Relaxed point defects in BaSn2P2 (R-3m)

Each is one defect in a periodic cell, named by the atoms that it adds and removes. Nearby atoms may have rearranged, and its site needn't be the most stable one. Unless it was free, the lattice is the bulk crystal's, which may come from another functional.

P in place of one Ba atom (Ba9P21Sn20, charge -1), loosely relaxed in r2SCAN+rVV10:
50
Lattice="-10.1712 3.5234 0 -4.0685 -4.6979 -11.1169 -6.1027 -5.8723 11.1169" pbc="T T T"
P -10.131 -3.563 -8.967
P -6.022 -3.6 -8.92
Sn -8.085 -2.407 -7.636
Sn -6.144 -5.887 -7.472
Sn -12.112 -2.403 -7.465
Sn -10.195 1.077 -3.698
Sn -10.176 -5.681 -3.62
Sn -14.278 -5.839 -3.493
Sn -12.233 -2.351 -3.456
Sn -8.095 -2.39 -3.473
Sn -6.052 -5.809 -3.437
Sn -3.969 -2.317 -3.381
P -10.207 -8.076 -2.457
P -10.151 -1.183 -2.174
P -1.783 -0.967 -2.236
P -16.299 -4.666 -2.149
P -12.221 -4.707 -2.128
P -8.121 -4.717 -2.111
P -6.075 -1.149 -2.108
P -14.177 -1.096 -2.046
P -10.135 2.74 -0.877
Ba -12.145 -7.241 -0.062
Ba -8.3 -7.275 -0.028
Ba -16.443 -7.047 0.027
Ba -14.243 -3.53 0.004
Ba -10.177 -3.523 0.005
Ba -6.121 -3.513 0.059
Ba -3.929 0.001 0.057
Ba -12.017 0.21 0.114
Ba -8.273 0.193 0.086
P -6.174 -5.959 2.084
P -14.249 -5.947 2.075
P -10.213 -5.909 2.133
P -12.228 -2.352 2.15
P -4.06 -2.379 2.19
P -8.17 -2.339 2.157
P -18.366 -5.958 2.264
P -10.154 1.075 2.545
Sn -12.258 -4.737 3.449
Sn -8.161 -4.737 3.441
Sn -16.28 -4.782 3.462
Sn -14.309 -1.253 3.46
Sn -6.111 -1.209 3.504
Sn -10.195 -8.242 3.557
Sn -10.198 -1.333 3.667
Sn -14.241 -0.994 7.438
Sn -8.204 -4.552 7.46
Sn -12.293 -4.729 7.657
P -14.503 -3.331 8.812
P -10.275 -3.512 8.949

P in place of one Ba atom (Ba9P21Sn20, charge -3), loosely relaxed in r2SCAN+rVV10:
50
Lattice="-10.1712 3.5234 0 -4.0685 -4.6979 -11.1169 -6.1027 -5.8723 11.1169" pbc="T T T"
P -10.246 -3.529 -8.926
P -6.206 -3.536 -8.621
Sn -8.296 -2.299 -7.506
Sn -6.238 -5.945 -7.382
Sn -12.252 -2.512 -7.39
Sn -10.124 -5.674 -3.704
Sn -10.242 1.193 -3.596
Sn -14.16 -5.869 -3.518
Sn -5.978 -5.753 -3.465
Sn -12.188 -2.33 -3.389
Sn -8.06 -2.261 -3.407
Sn -4.061 -2.245 -3.342
P -10.114 -8.107 -2.641
P -16.218 -4.661 -2.259
P -8.087 -4.68 -2.17
P -12.138 -4.767 -2.124
P -10.153 -1.116 -2.108
P -1.968 -1.064 -2.112
P -14.165 -1.115 -2.002
P -6.119 -1.062 -1.977
Ba -8.237 -7.275 -0.151
Ba -11.925 -7.532 -0.075
Ba -16.445 -7.054 -0.144
Ba -14.203 -3.604 -0.049
Ba -10.166 -3.53 -0.023
Ba -6.15 -3.484 0.022
Ba -8.381 0.515 0.013
Ba -3.972 0.046 0.138
Ba -12.118 0.198 0.105
P -19.503 -6.634 0.356
P -14.243 -5.999 1.987
P -6.179 -5.965 2.002
P -10.203 -5.92 2.1
P -12.265 -2.366 2.097
P -8.208 -2.29 2.083
P -4.125 -2.379 2.212
P -18.686 -6.122 2.274
P -10.269 1.044 2.542
Sn -16.351 -4.85 3.268
Sn -12.291 -4.761 3.387
Sn -8.159 -4.711 3.382
Sn -14.351 -1.296 3.429
Sn -6.201 -1.19 3.487
Sn -10.253 -1.388 3.629
Sn -10.291 -8.148 3.699
Sn -14.113 -1.106 7.33
Sn -12.079 -4.798 7.47
Sn -8.179 -4.705 7.477
P -14.16 -3.515 8.548
P -10.155 -3.522 8.918

P in place of one Ba atom (Ba9P21Sn20, charge -5), loosely relaxed in r2SCAN+rVV10:
50
Lattice="-10.1712 3.5234 0 -4.0685 -4.6979 -11.1169 -6.1027 -5.8723 11.1169" pbc="T T T"
P -10.266 -3.496 -8.937
P -6.257 -3.504 -8.554
Sn -8.338 -2.263 -7.499
Sn -6.266 -5.952 -7.386
Sn -12.308 -2.51 -7.395
Sn -10.112 -5.665 -3.694
Sn -10.285 1.198 -3.626
Sn -14.133 -5.862 -3.487
Sn -5.952 -5.756 -3.435
Sn -12.173 -2.314 -3.378
Sn -8.058 -2.268 -3.366
Sn -4.078 -2.244 -3.368
P -10.107 -8.103 -2.642
P -16.221 -4.662 -2.271
P -1.99 -1.053 -2.156
P -12.091 -4.797 -2.1
P -8.066 -4.703 -2.141
P -10.145 -1.127 -2.081
P -14.131 -1.115 -1.988
P -6.137 -1.026 -1.957
Ba -8.203 -7.34 -0.098
Ba -16.516 -6.992 -0.084
Ba -14.2 -3.639 -0.061
Ba -11.894 -7.548 -0.044
Ba -10.137 -3.557 0.012
Ba -6.121 -3.466 0.018
Ba -8.406 0.522 0.019
Ba -3.963 0.09 0.146
Ba -12.101 0.229 0.113
P -19.717 -6.697 0.307
P -14.131 -6.02 1.947
P -6.114 -5.925 1.925
P -10.11 -5.94 2.128
P -12.238 -2.377 2.079
P -8.183 -2.277 2.081
P -18.877 -6.196 2.214
P -4.109 -2.321 2.177
P -10.29 1.007 2.57
Sn -16.256 -4.826 3.097
Sn -12.276 -4.787 3.375
Sn -8.056 -4.769 3.384
Sn -14.351 -1.341 3.399
Sn -6.177 -1.17 3.464
Sn -10.235 -1.427 3.632
Sn -10.279 -8.183 3.724
Sn -14.121 -1.099 7.317
Sn -12.083 -4.763 7.482
Sn -8.219 -4.633 7.487
P -14.189 -3.503 8.549
P -10.205 -3.498 8.981

P in place of one Ba atom (Ba9P21Sn20, charge -2, atomic moments summing to 0.4 μB), loosely relaxed in r2SCAN+rVV10:
50
Lattice="-10.1712 3.5234 0 -4.0685 -4.6979 -11.1169 -6.1027 -5.8723 11.1169" pbc="T T T"
P -10.153 -3.591 -8.975
P -6.011 -3.592 -8.912
Sn -8.097 -2.401 -7.669
Sn -6.15 -5.901 -7.495
Sn -12.123 -2.456 -7.446
Sn -10.197 -5.608 -3.674
Sn -10.475 1.172 -3.612
Sn -14.284 -5.882 -3.497
Sn -8.137 -2.365 -3.452
Sn -6.075 -5.805 -3.441
Sn -12.28 -2.317 -3.45
Sn -4.017 -2.235 -3.211
P -10.186 -8.005 -2.563
P -16.327 -4.706 -2.182
P -12.253 -4.703 -2.152
P -10.211 -1.161 -2.163
P -8.147 -4.73 -2.11
P -6.175 -1.138 -2.069
P -14.244 -1.11 -2.04
P -1.322 -0.795 -1.692
Ba -12.158 -7.252 -0.106
Ba -8.368 -7.439 -0.024
Ba -16.549 -7.099 -0.007
Ba -14.305 -3.561 -0.04
Ba -10.203 -3.552 -0.021
Ba -3.933 -0.036 0.042
Ba -8.274 0.174 0.033
Ba -6.163 -3.536 0.054
Ba -12.084 0.175 0.106
P -14.27 -5.984 1.992
P -6.227 -5.985 2.06
P -10.219 -5.939 2.112
P -12.274 -2.382 2.103
P -8.21 -2.353 2.144
P -4.094 -2.403 2.199
P -18.286 -5.929 2.445
P -10.176 1.077 2.475
Sn -12.298 -4.777 3.387
Sn -8.194 -4.754 3.437
Sn -14.355 -1.296 3.427
Sn -16.172 -4.753 3.531
Sn -6.148 -1.229 3.494
Sn -10.203 -8.228 3.622
Sn -10.253 -1.335 3.617
Sn -14.214 -0.888 7.276
Sn -12.208 -4.751 7.601
Sn -8.131 -4.736 7.616
P -14.408 -3.339 8.472
P -10.247 -3.545 8.965
P -15.562 -2.788 10.32

Ba in place of one P atom (Ba11P19Sn20, charge +1, atomic moments summing to 0.9 μB), loosely relaxed in r2SCAN+rVV10:
50
Lattice="-10.1712 3.5234 0 -4.0685 -4.6979 -11.1169 -6.1027 -5.8723 11.1169" pbc="T T T"
P -6.149 -3.406 -8.928
P -10.225 -3.459 -8.817
Sn -12.254 -2.244 -7.653
Sn -6.207 -5.738 -7.545
Sn -8.162 -2.237 -7.541
Sn -9.123 -6.742 -4.182
Ba -12.835 -1.772 -4.087
Sn -10.596 -4.356 -3.907
Sn -14.36 -5.75 -3.465
Sn -8.323 -2.097 -3.484
Sn -10.228 1.28 -3.39
Sn -6.336 -5.905 -3.294
Sn -4.135 -2.411 -2.853
P -10.104 -8.272 -2.249
P -8.368 -4.543 -2.221
P -12.494 -4.437 -2.143
P -6.148 -1.066 -2.067
P -10.309 -1.004 -2.069
P -2.074 -0.984 -2.092
P -16.407 -4.744 -2.042
Ba -12.229 -6.938 -0.139
Ba -10.186 -10.474 0.031
Ba -8.228 -6.946 0.004
Ba -10.344 -3.419 -0.01
Ba -16.317 -7.045 0.064
Ba -6.214 -3.475 0.069
Ba -14.397 -3.434 0.09
Ba -8.207 0.021 0.099
Ba -4.129 0.128 0.071
Ba -12.245 0.139 0.152
P -18.356 -5.763 2.203
P -14.283 -5.79 2.158
P -10.274 -5.805 2.186
P -6.205 -5.795 2.244
P -8.253 -2.331 2.211
P -4.176 -2.255 2.243
P -12.327 -2.249 2.224
P -10.253 1.265 2.268
Sn -10.24 -8.129 3.56
Sn -8.265 -4.661 3.575
Sn -16.304 -4.636 3.558
Sn -12.293 -4.625 3.552
Sn -6.241 -1.154 3.582
Sn -14.353 -1.087 3.605
Sn -10.272 -1.13 3.585
Sn -12.231 -4.666 7.639
Sn -8.165 -4.613 7.571
Sn -14.176 -1.396 7.701
P -10.212 -3.441 8.932
P -14.25 -3.609 9.089

Ba in place of one P atom (Ba11P19Sn20, charge +3, atomic moments summing to 0.9 μB), relaxed in r2SCAN+rVV10:
50
Lattice="-10.1712 3.5234 0 -4.0685 -4.6979 -11.1169 -6.1027 -5.8723 11.1169" pbc="T T T"
P -10.267 -3.562 -8.885
P -6.178 -3.569 -8.869
Sn -12.31 -2.39 -7.695
Sn -6.135 -5.921 -7.516
Sn -8.23 -2.402 -7.52
Ba -13.173 -0.538 -4.634
Sn -4.258 -0.972 -4.051
Sn -11.228 -3.14 -3.895
Sn -8.105 -2.355 -3.56
Sn -10.096 -6.003 -3.485
Sn -14.222 -5.855 -3.504
Sn -10.14 1.222 -3.522
Sn -5.842 -5.767 -2.983
P -2.185 -1.283 -2.272
P -16.29 -4.694 -2.169
P -8.085 -4.722 -2.188
P -10.271 -1.203 -2.244
P -6.101 -1.162 -2.161
P -10.199 -8.299 -2.115
P -12.184 -4.785 -2.098
Ba -8.176 -7.055 0.03
Ba -10.171 -3.572 0.023
Ba -8.207 -0.057 -0.009
Ba -0.146 -0.074 -0.021
Ba -12.231 -7.069 0.106
Ba -16.32 -7.044 0.067
Ba -14.26 -3.627 0.134
Ba -6.129 -3.522 0.142
Ba -12.257 -0.054 0.099
Ba -4.122 0.002 0.054
P -18.418 -5.912 2.114
P -6.141 -5.917 2.238
P -12.231 -2.399 2.217
P -8.168 -2.398 2.213
P -10.258 1.109 2.181
P -14.306 -5.908 2.285
P -10.216 -5.904 2.289
P -4.098 -2.369 2.269
Sn -10.244 -8.268 3.458
Sn -16.391 -4.754 3.535
Sn -12.264 -4.72 3.63
Sn -8.153 -4.728 3.608
Sn -14.265 -1.231 3.592
Sn -10.209 -1.232 3.564
Sn -6.176 -1.226 3.601
Sn -14.267 -1.155 7.584
Sn -8.226 -4.617 7.664
Sn -12.257 -4.542 7.723
P -14.303 -3.49 9.006
P -10.209 -3.455 9.06

Ba in place of one P atom (Ba11P19Sn20, charge +5), relaxed in r2SCAN+rVV10:
50
Lattice="-10.1712 3.5234 0 -4.0685 -4.6979 -11.1169 -6.1027 -5.8723 11.1169" pbc="T T T"
P -10.149 -3.579 -8.855
P -6.095 -3.566 -8.887
Sn -6.205 -5.982 -7.686
Sn -12.137 -2.432 -7.673
Sn -8.116 -2.408 -7.496
Ba -14.314 -1.025 -5.404
Sn -4.077 -1.305 -3.83
Sn -10.157 -5.919 -3.581
Sn -10.225 1.159 -3.572
Sn -14.212 -5.855 -3.526
Sn -8.052 -2.341 -3.548
Sn -12.078 -2.458 -3.267
Sn -5.959 -5.856 -2.814
P -10.175 -8.272 -2.255
P -16.335 -4.753 -2.212
P -8.155 -4.72 -2.225
P -10.135 -1.211 -2.177
P -12.172 -4.724 -2.135
P -6.079 -1.177 -2.125
P -2.051 -1.203 -2.129
Ba -8.126 -0.011 0.025
Ba -4.064 0.005 0.021
Ba -10.168 3.489 -0.047
Ba -16.27 -7.084 0.075
Ba -12.184 -7.067 0.059
Ba -8.157 -7.076 0.056
Ba -10.149 -3.519 0.069
Ba -6.153 -3.523 0.149
Ba -12.197 -0.029 0.099
Ba -14.244 -3.667 0.226
P -18.321 -5.91 2.206
P -10.167 -5.808 2.212
P -4.113 -2.403 2.225
P -10.182 1.137 2.21
P -14.235 -5.933 2.32
P -6.108 -5.911 2.256
P -12.216 -2.373 2.263
P -8.142 -2.36 2.275
Sn -10.157 -8.094 3.363
Sn -16.297 -4.737 3.612
Sn -12.21 -4.704 3.636
Sn -8.116 -4.707 3.627
Sn -14.259 -1.23 3.606
Sn -10.187 -1.198 3.607
Sn -6.124 -1.225 3.636
Sn -14.263 -1.222 7.52
Sn -12.152 -4.626 7.637
Sn -8.224 -4.65 7.647
P -14.253 -3.551 8.875
P -10.175 -3.454 9.025

Ba in place of one P atom (Ba11P19Sn20, charge +2, atomic moments summing to 0.4 μB), loosely relaxed in r2SCAN+rVV10:
50
Lattice="-10.1712 3.5234 0 -4.0685 -4.6979 -11.1169 -6.1027 -5.8723 11.1169" pbc="T T T"
P -10.237 -3.472 -8.856
P -6.151 -3.412 -8.9
Sn -12.26 -2.275 -7.674
Sn -6.188 -5.761 -7.557
Sn -8.187 -2.276 -7.528
Ba -12.899 -1.734 -4.153
Sn -9.25 -6.656 -4.011
Sn -10.597 -4.217 -3.871
Sn -6.425 -5.977 -3.534
Sn -14.329 -5.738 -3.473
Sn -8.2 -2.062 -3.533
Sn -10.23 1.282 -3.429
Sn -4.169 -2.392 -2.911
P -10.137 -8.309 -2.217
P -8.317 -4.558 -2.238
P -10.277 -1.055 -2.168
P -16.38 -4.671 -2.079
P -12.49 -4.394 -2.124
P -2.098 -1.022 -2.099
P -6.151 -1.05 -2.048
Ba -12.235 -6.931 -0.092
Ba -8.237 -6.965 0.035
Ba -10.305 -3.437 0.033
Ba -10.206 -10.497 0.058
Ba -16.319 -7.02 0.067
Ba -6.203 -3.457 0.122
Ba -8.228 0.027 0.06
Ba -12.234 0.098 0.117
Ba -4.116 0.128 0.082
Ba -14.373 -3.481 0.171
P -18.364 -5.778 2.215
P -14.289 -5.811 2.215
P -10.263 -5.814 2.22
P -6.197 -5.805 2.247
P -12.302 -2.269 2.244
P -8.236 -2.317 2.21
P -4.145 -2.273 2.233
P -10.258 1.239 2.249
Sn -6.206 -1.154 3.548
Sn -10.236 -8.143 3.583
Sn -16.321 -4.642 3.583
Sn -12.279 -4.639 3.589
Sn -8.245 -4.649 3.579
Sn -14.334 -1.106 3.606
Sn -10.254 -1.132 3.59
Sn -12.238 -4.638 7.639
Sn -8.207 -4.634 7.573
Sn -14.175 -1.353 7.696
P -10.219 -3.422 8.946
P -14.266 -3.578 9.072

Ba in place of one P atom (Ba11P19Sn20, charge +4, atomic moments summing to 0.5 μB), relaxed in r2SCAN+rVV10:
50
Lattice="-10.1712 3.5234 0 -4.0685 -4.6979 -11.1169 -6.1027 -5.8723 11.1169" pbc="T T T"
Ba -14.228 -1.166 -11.086
P -10.092 -3.566 -8.945
P -6.104 -3.515 -8.872
Sn -6.294 -5.944 -7.698
Sn -12.015 -2.446 -7.691
Sn -8.128 -2.346 -7.52
Ba -14.231 -1.193 -5.597
Sn -10.198 -5.929 -3.527
Sn -14.239 -5.788 -3.529
Sn -8.074 -2.378 -3.543
Sn -10.164 1.176 -3.538
Sn -12.102 -2.381 -3.263
Sn -6.162 -5.923 -3.248
Sn -4.061 -2.344 -3.181
P -8.157 -4.724 -2.172
P -10.121 -1.188 -2.162
P -6.093 -1.15 -2.159
P -10.174 -8.238 -2.145
P -16.287 -4.689 -2.12
P -12.189 -4.677 -2.122
P -2.014 -1.171 -2.146
Ba -16.267 -7.052 0.007
Ba -8.148 -7.063 0.044
Ba -12.215 -7.034 0.01
Ba -8.138 0.014 0.04
Ba -4.045 0.033 -0.043
Ba -10.152 -3.502 0.057
Ba -6.182 -3.513 0.127
Ba -12.144 -0.003 0.147
Ba -14.237 -3.569 0.195
P -4.132 -2.381 2.149
P -10.177 -5.798 2.182
P -18.302 -5.884 2.271
P -14.247 -5.879 2.259
P -6.115 -5.871 2.253
P -12.207 -2.343 2.268
P -8.139 -2.336 2.256
P -10.171 1.179 2.294
Sn -10.171 -8.035 3.417
Sn -16.262 -4.692 3.617
Sn -12.221 -4.693 3.611
Sn -8.136 -4.683 3.605
Sn -14.261 -1.186 3.602
Sn -10.178 -1.194 3.636
Sn -6.106 -1.196 3.589
Sn -8.139 -4.683 7.584
Sn -12.23 -4.637 7.587
Sn -14.273 -1.186 7.608
P -10.176 -3.473 8.891
P -14.263 -3.519 8.973

One Ba vacancy (Ba18P38Sn38, charge -2), relaxed in r2SCAN+rVV10:
94
Lattice="-4.0685 -9.3957 11.1169 -10.1712 -1.1745 -11.1169 6.1027 -8.2213 -11.1169" pbc="T T T"
Sn -6.089 -10.61 -14.582
Sn -2.002 -10.534 -14.583
Sn -4.113 -7.033 -14.58
P -2.014 -12.905 -13.267
P -8.137 -9.417 -13.264
P -2.054 -5.86 -13.269
P -6.104 -12.97 -13.24
P -4.07 -9.395 -13.237
P 0.046 -9.368 -13.242
P -6.149 -5.84 -13.239
Ba -6.201 -15.441 -11.12
Ba -8.139 -11.781 -11.108
Ba -4.082 -11.776 -11.111
Ba 0.029 -11.729 -11.106
Ba -6.12 -8.194 -11.11
Ba -2.002 -8.218 -11.11
Ba 2.222 -8.222 -11.116
Ba -4.09 -4.683 -11.109
Ba -8.235 -4.53 -11.111
P -4.115 -14.134 -8.989
P -6.11 -10.564 -8.958
P -2.042 -10.585 -8.957
P 0.052 -7.073 -8.985
P -8.141 -6.993 -8.985
P -4.055 -7.05 -8.955
P -6.145 -17.653 -8.865
P -8.141 -14.112 -8.946
P 2.046 -10.568 -8.94
P 4.119 -7.076 -8.868
P -6.104 -3.519 -8.943
P -10.17 -3.479 -8.848
Sn -4.097 -16.471 -7.598
Sn -2.078 -12.959 -7.638
Sn -10.173 -12.918 -7.627
Sn -6.114 -12.932 -7.624
Sn 2.029 -12.927 -7.625
Sn -4.071 -9.402 -7.612
Sn 0.005 -9.406 -7.617
Sn -8.147 -9.349 -7.639
Sn -10.178 -5.85 -7.591
Sn -6.103 -5.868 -7.618
Sn -1.986 -5.895 -7.636
Sn 2.068 -5.891 -7.599
Sn -4.06 -2.355 -7.622
Sn -8.134 -16.443 -7.529
Sn 4.059 -9.4 -7.523
Sn -8.123 -2.362 -7.524
Sn -0.012 -16.431 -3.597
Sn -12.194 -9.391 -3.598
Sn -0.001 -2.35 -3.592
Sn -4.075 -16.438 -3.499
Sn -10.204 -12.901 -3.522
Sn -6.15 -12.897 -3.485
Sn -2.033 -12.924 -3.503
Sn 2.042 -12.942 -3.53
Sn -8.141 -9.387 -3.503
Sn -4.065 -9.39 -3.507
Sn 0.01 -9.443 -3.482
Sn -10.164 -5.864 -3.494
Sn -2.022 -5.86 -3.496
Sn 2.037 -5.874 -3.493
Sn -6.057 -5.834 -3.481
Sn -4.039 -2.322 -3.523
P 2.035 -15.313 -2.272
P -12.255 -11.716 -2.253
P -1.99 -1.14 -2.257
P -2.031 -15.274 -2.178
P -4.081 -11.743 -2.165
P -10.181 -8.224 -2.181
P -6.095 -8.207 -2.163
P -2.025 -8.228 -2.162
P 0.005 -4.68 -2.174
P 0.006 -11.799 -2.136
P -8.188 -11.72 -2.136
P -4.02 -4.658 -2.131
Ba 0.098 -14.262 -0.01
Ba -4.045 -14.11 -0.012
Ba -10.358 -10.568 -0.005
Ba -6.134 -10.573 -0.01
Ba -2.016 -10.599 -0.011
Ba -8.165 -7.063 -0.014
Ba -4.054 -7.016 -0.009
Ba 0.004 -7.011 -0.012
Ba -1.933 -3.352 0.001
P -1.987 -12.952 2.119
P -6.082 -12.932 2.148
P -8.182 -9.424 2.121
P -4.066 -9.398 2.117
P 0.001 -9.376 2.143
P -6.122 -5.887 2.147
P -2.032 -5.823 2.12
Sn -4.023 -11.759 3.46
Sn -6.134 -8.259 3.462
Sn -2.047 -8.183 3.462
